Relaxed structures: P42/mnm ZnF2(110) on P212121 Rb2S5(001)

2 cells of ZnF2(110) on 1 of Rb2S5(001), with [001] along [100]; the film is strained by +4.7% and +3.0% in the plane and −2.4% along its normal. The learned potential PET-MAD placed the film on the substrate, for up to three pairs of terminations. DFT then relaxed up to 6 Å on each side of the interface, with the rest of the substrate held and the rest of the film rigid, and the same atoms of each slab alone.

The interface (48 F, 12 Rb, 30 S and 24 Zn atoms), relaxed in r2SCAN+rVV10:
114
Lattice="6.5602 0 0 0 6.8191 0 0 0 57.6" pbc="T T F"
S 6.136 2.663 6.695
S 2.946 1.645 7.269
Rb 2.837 5.051 7.251
S 4.925 1.186 7.492
S 6.139 4.337 7.966
S 0.661 3.999 9.67
Rb 0.779 0.574 9.834
Rb 4.062 2.841 10.353
S 3.905 6.255 10.556
S 2.83 5.952 12.277
S 1.687 2.273 12.729
S 6.284 1.705 12.823
Rb 6.059 5.131 12.952
S 2.916 0.791 13.523
S 3.644 4.201 15.431
Rb 0.501 1.721 16.002
S 0.276 5.114 16.131
S 4.873 5.682 16.225
S 3.73 2.542 16.677
S 2.676 2.857 18.401
Rb 2.497 6.267 18.596
Rb 5.777 3.961 19.105
S 5.956 0.553 19.299
S 0.45 0.868 21.023
S 1.593 4.546 21.476
S 3.556 5.114 21.569
Rb 3.781 1.688 21.698
S 0.364 6.028 22.269
S 6.196 2.618 24.177
Rb 2.779 5.098 24.748
S 3.004 1.705 24.877
S 4.967 1.137 24.971
S 6.11 4.277 25.423
S 0.556 3.879 27.175
Rb 0.728 0.505 27.582
Rb 3.914 2.897 27.785
S 3.911 6.315 27.904
S 3.122 6.101 29.798
Rb 5.987 4.834 30.279
S 1.905 2.265 30.44
S 3.537 1.029 30.82
S 0.252 1.249 31.014
F 3.947 4.199 32.272
F 0.58 4.224 32.405
F 5.401 6.364 33.312
Zn 0.506 0.93 33.41
Zn 2.255 4.257 33.438
F 2.181 6.357 33.377
Zn 3.779 0.807 33.535
F 2.222 2.165 33.551
F 5.335 2.152 33.616
Zn 5.466 4.229 33.599
F 0.524 4.263 34.821
F 3.786 4.332 34.791
F 0.508 0.795 35.403
F 3.784 0.739 35.494
Zn 2.137 0.807 36.733
Zn 5.435 0.812 36.73
F 2.159 2.868 36.733
F 5.416 2.873 36.722
Zn 3.781 4.231 36.75
Zn 0.512 4.223 36.753
F 2.143 5.571 36.77
F 5.431 5.571 36.752
F 0.507 0.817 37.988
F 3.787 0.817 37.988
F 0.506 4.225 38.703
F 3.786 4.225 38.703
Zn 0.506 0.813 39.962
Zn 3.786 0.813 39.962
F 2.146 2.148 39.964
F 5.426 2.148 39.964
Zn 2.146 4.222 39.962
Zn 5.426 4.222 39.962
F 2.147 6.295 39.961
F 5.427 6.295 39.961
F 0.507 4.226 41.222
F 3.787 4.226 41.222
F 0.506 0.815 41.936
F 3.786 0.815 41.936
Zn 2.146 0.813 43.195
Zn 5.426 0.813 43.195
F 2.147 2.886 43.194
F 5.427 2.886 43.194
Zn 0.506 4.223 43.196
Zn 3.786 4.223 43.196
F 2.146 5.558 43.197
F 5.426 5.558 43.197
F 0.507 0.817 44.455
F 3.787 0.817 44.455
F 0.506 4.225 45.17
F 3.786 4.225 45.17
F 2.15 2.165 46.417
F 5.43 2.165 46.417
Zn 2.148 4.225 46.393
Zn 5.428 4.225 46.393
F 2.151 6.287 46.419
F 5.431 6.287 46.419
Zn 0.508 0.815 46.453
Zn 3.788 0.815 46.453
F 0.509 4.224 47.664
F 3.789 4.224 47.664
F 0.504 0.82 48.412
F 3.785 0.82 48.412
Zn 0.515 4.228 49.614
Zn 3.795 4.228 49.614
Zn 2.159 0.816 49.822
Zn 5.439 0.816 49.822
F 2.155 2.991 49.803
F 5.435 2.991 49.803
F 2.153 5.464 49.8
F 5.433 5.464 49.8
F 0.519 0.814 50.889
F 3.799 0.814 50.889

The strained slab of P42/mnm ZnF2(110) alone (48 F and 24 Zn atoms), relaxed in r2SCAN+rVV10:
72
Lattice="6.5602 0 0 0 6.8191 0 0 0 32" pbc="T T F"
F 0.525 4.217 6.703
F 3.805 4.218 6.703
F 2.154 2.049 7.784
F 5.435 2.048 7.787
Zn 2.162 4.218 7.763
Zn 5.442 4.218 7.763
F 2.155 6.387 7.784
F 5.434 6.388 7.784
Zn 0.515 0.808 7.978
Zn 3.795 0.809 7.978
F 0.502 4.218 9.177
F 3.783 4.218 9.176
F 0.506 0.806 9.917
F 3.787 0.807 9.918
Zn 0.503 4.216 11.131
Zn 3.783 4.216 11.131
Zn 2.144 0.807 11.194
Zn 5.425 0.806 11.195
F 2.144 2.863 11.165
F 5.424 2.863 11.163
F 2.143 5.569 11.166
F 5.424 5.569 11.164
F 0.503 0.807 12.409
F 3.783 0.807 12.409
F 0.502 4.216 13.124
F 3.783 4.216 13.124
Zn 0.502 0.804 14.384
Zn 3.783 0.804 14.384
F 2.142 2.139 14.385
F 5.422 2.139 14.385
Zn 2.143 4.213 14.383
Zn 5.423 4.213 14.383
F 2.143 6.286 14.382
F 5.423 6.286 14.382
F 0.503 4.217 15.643
F 3.783 4.217 15.643
F 0.502 0.806 16.358
F 3.783 0.806 16.358
Zn 2.143 0.803 17.616
Zn 5.423 0.803 17.616
F 2.143 2.877 17.615
F 5.423 2.877 17.615
Zn 0.502 4.214 17.617
Zn 3.783 4.214 17.617
F 2.142 5.549 17.619
F 5.422 5.549 17.619
F 0.503 0.807 18.876
F 3.783 0.807 18.876
F 0.502 4.216 19.591
F 3.783 4.216 19.591
F 2.147 2.156 20.838
F 5.427 2.156 20.838
Zn 2.145 4.216 20.814
Zn 5.425 4.216 20.814
F 2.147 6.278 20.84
F 5.427 6.278 20.84
Zn 0.505 0.806 20.874
Zn 3.785 0.806 20.874
F 0.505 4.215 22.085
F 3.785 4.215 22.085
F 0.501 0.81 22.833
F 3.781 0.81 22.833
Zn 0.511 4.219 24.035
Zn 3.791 4.219 24.035
Zn 2.155 0.807 24.243
Zn 5.435 0.807 24.243
F 2.151 2.982 24.224
F 5.431 2.982 24.224
F 2.149 5.455 24.221
F 5.429 5.455 24.221
F 0.515 0.805 25.31
F 3.795 0.805 25.31
